Relaxed crystal structures

Hf7B6CN2 (Cmmm), relaxed in r2SCAN:
{"group": "Cmmm", "cell": {"a": 3.177, "b": 33.939, "c": 3.385}, "sites": [["Hf", "2a", 0, 0, 0], ["Hf", "4i", 0, 0.1302, 0], ["Hf", "4i", 0, 0.2903, 0], ["Hf", "4j", 0, 0.4348, 0.5], ["B", "4j", 0, 0.1828, 0.5], ["B", "4j", 0, 0.2365, 0.5], ["B", "4j", 0, 0.345, 0.5], ["C", "2c", 0.5, 0, 0.5], ["N", "4i", 0, 0.0663, 0]]}
